Relaxed point defects in As2O5 (C2/c)

Each is one defect in a periodic cell, named by the atoms that it adds and removes. Nearby atoms may have rearranged, and its site needn't be the most stable one. Unless it was free, the lattice is the bulk crystal's, which may come from another functional.

One interstitial H atom (As24HO60, charge +1), loosely relaxed in r2SCAN+rVV10:
85
Lattice="6.2704 -8.28 0.1093 2.6702 8.28 -6.0639 3.6001 8.28 6.1732" pbc="T T T"
As 5.127 5.67 -4.487
As 8.269 1.546 -4.439
O 7.125 2.571 -3.691
O 3.989 6.658 -3.708
O 8.993 0.591 -3.251
O 5.87 4.718 -3.289
As 4.466 8.287 -2.984
As 7.544 4.102 -2.818
O 3.093 3.553 -2.661
O 6.213 -0.591 -2.608
O 6.197 7.706 -2.584
O 9.286 3.57 -2.508
O 4.927 9.924 -2.27
O 8.104 -2.545 -2.191
O 4.955 1.611 -2.247
O 8.045 5.75 -2.174
O 6.978 -4.857 -1.452
O 3.819 -0.682 -1.457
As 3.816 2.598 -1.461
O 3.794 7.618 -1.474
As 6.969 -1.539 -1.435
O 6.888 3.424 -1.356
As 6.908 6.757 -1.378
O 10.074 7.595 -1.357
O 6.949 11.734 -1.399
As 10.069 2.607 -1.338
O 2.672 1.62 -0.672
O 5.847 -2.531 -0.601
O 5.792 5.748 -0.599
O 5.814 14.034 -0.611
O 8.931 1.63 -0.544
O 8.958 9.914 -0.549
O 1.398 -0.556 -0.351
O 4.594 -4.708 -0.271
O 4.527 3.558 -0.254
O 4.539 11.865 -0.287
O 7.68 -0.578 -0.237
O 7.665 7.727 -0.221
As 6.335 -4.177 0.016
As 3.137 -0.005 0.047
As 3.135 8.278 0.048
As 6.285 12.408 0.106
As 6.254 4.129 0.16
As 9.407 8.274 0.167
O 4.868 8.835 0.433
O 8.026 -3.601 0.493
O 4.873 0.551 0.453
O 7.995 4.697 0.507
O 11.146 8.865 0.546
O 8.024 12.96 0.509
O 3.604 -1.636 0.786
O 3.624 6.642 0.759
O 6.747 10.777 0.823
O 6.749 -5.728 0.865
O 6.743 2.511 0.883
O 9.877 6.644 0.871
O 2.465 0.664 1.566
As 5.597 1.515 1.64
As 2.52 5.644 1.557
As 5.613 9.795 1.615
O 5.629 13.089 1.614
O 5.616 -3.437 1.652
O 8.721 0.637 1.678
O 5.592 4.81 1.653
As 8.747 5.664 1.681
O 8.75 8.941 1.685
H 6.117 -2.593 1.931
O 7.573 -1.688 2.415
O 4.477 2.499 2.446
O 4.471 10.791 2.38
O 7.606 6.641 2.47
O 6.329 0.524 2.809
O 3.207 4.688 2.764
O 6.339 8.833 2.807
O 9.501 4.711 2.863
As 4.967 12.404 3.104
As 8.061 -0.014 3.196
As 4.951 4.127 3.168
As 8.07 8.269 3.195
O 3.507 7.651 3.439
O 6.694 3.585 3.555
O 8.549 1.612 3.917
O 5.416 5.756 3.882
As 7.429 2.604 4.719
As 4.269 6.739 4.653

One interstitial H atom (As24HO60, charge -1), loosely relaxed in r2SCAN+rVV10:
85
Lattice="6.2704 -8.28 0.1093 2.6702 8.28 -6.0639 3.6001 8.28 6.1732" pbc="T T T"
As 5.152 5.704 -4.499
As 8.245 1.548 -4.444
O 7.119 2.543 -3.656
O 3.999 6.673 -3.738
O 9.002 0.599 -3.274
O 5.872 4.738 -3.304
As 4.464 0.024 -2.979
As 4.484 8.315 -3.006
As 7.596 -4.108 -2.916
As 7.605 4.172 -2.94
O 6.176 -0.576 -2.642
O 3.068 3.614 -2.632
O 9.354 3.639 -2.582
O 6.245 7.744 -2.623
O 4.955 9.968 -2.271
O 8.045 -2.488 -2.179
O 4.956 1.647 -2.245
O 8.082 5.785 -2.183
O 3.808 -0.654 -1.462
As 3.803 2.627 -1.474
O 3.829 7.677 -1.489
O 6.911 -4.795 -1.419
As 6.89 -1.505 -1.403
As 10.111 2.696 -1.387
O 6.954 3.489 -1.417
As 6.944 6.788 -1.424
O 6.969 11.752 -1.351
O 10.043 7.631 -1.343
O 5.749 -2.52 -0.654
O 2.664 1.652 -0.684
O 8.939 1.765 -0.578
O 5.804 5.793 -0.632
O 8.895 9.931 -0.57
O 5.805 14.076 -0.598
O 4.485 -4.671 -0.258
O 1.416 -0.545 -0.316
O 4.548 3.586 -0.292
O 4.56 11.905 -0.268
O 7.6 -0.539 -0.227
O 7.652 7.726 -0.205
As 3.15 0.025 0.048
As 6.23 -4.127 0.088
As 9.387 0.138 0.114
As 6.283 4.147 0.079
As 6.286 12.458 0.143
As 9.38 8.306 0.166
O 4.882 0.609 0.41
O 7.967 -3.586 0.495
O 7.985 4.732 0.509
O 4.945 8.865 0.465
O 11.108 8.866 0.542
O 8.026 13.033 0.473
O 6.701 -5.755 0.811
O 3.631 -1.593 0.789
O 6.736 2.557 0.872
O 3.698 6.412 0.94
O 9.86 6.674 0.891
O 6.786 10.866 0.903
H 4.585 5.898 1.128
O 5.584 -3.441 1.607
O 2.489 0.709 1.551
As 5.596 1.541 1.631
O 5.509 4.856 1.595
As 5.638 9.848 1.637
O 5.604 13.134 1.645
O 8.723 0.67 1.73
As 2.389 5.556 1.669
As 8.724 5.702 1.688
O 8.714 8.979 1.674
O 4.457 2.533 2.408
O 4.476 10.827 2.407
O 7.591 -1.622 2.47
O 7.564 6.68 2.452
O 6.299 0.586 2.828
O 3.11 4.602 2.875
O 9.452 4.723 2.857
O 6.348 8.901 2.862
As 8.06 0.033 3.223
As 4.899 4.132 3.189
O 6.645 3.607 3.511
O 3.52 7.747 3.514
O 5.365 5.792 3.843
O 8.524 1.678 3.961
As 7.367 2.643 4.721
As 4.266 6.783 4.678
